Relaxed surfaces of TiNaS2 (P63/mmc)

Miller indices refer to the conventional cell with roughly a = 3.5 Å, c = 13.8 Å. A slab's termination, or an adsorbate's site, needn't be the most stable one. Unless it was free, the lattice is the bulk crystal's, which may come from another functional.

A (10-12) slab (8 Na, 16 S and 8 Ti atoms, net moment 0.5 μB), relaxed in r2SCAN:
32
Lattice="3.5778 0 0 0 14.7295 0 0 0 26.3061" pbc="T T F"
S 0 3.976 7.459
Na 0 1.23 8.218
S 1.789 13.752 8.537
Ti 1.789 4.395 8.97
S 1.789 10.504 9.163
Ti 0 12.239 9.249
Na 0 8.428 9.395
S 0 5.662 10.236
S 1.789 2.479 10.256
Na 1.789 14.706 11.305
S 0 12.559 11.559
Ti 0 3.522 11.668
Ti 1.789 10.826 11.656
Na 1.789 6.887 12.088
S 0 9.146 12.077
S 0 1.329 13.085
S 1.789 4.276 13.221
S 1.789 11.188 14.229
Na 0 13.447 14.218
Ti 1.789 2.082 14.638
S 1.789 7.775 14.747
Ti 0 9.508 14.65
Na 0 5.628 15.001
S 0 3.125 16.05
S 1.789 14.672 16.071
Na 1.789 11.907 16.911
Ti 1.789 8.095 17.057
S 0 9.83 17.143
Ti 0 1.21 17.336
S 0 6.582 17.769
Na 1.789 4.375 18.089
S 1.789 1.629 18.847
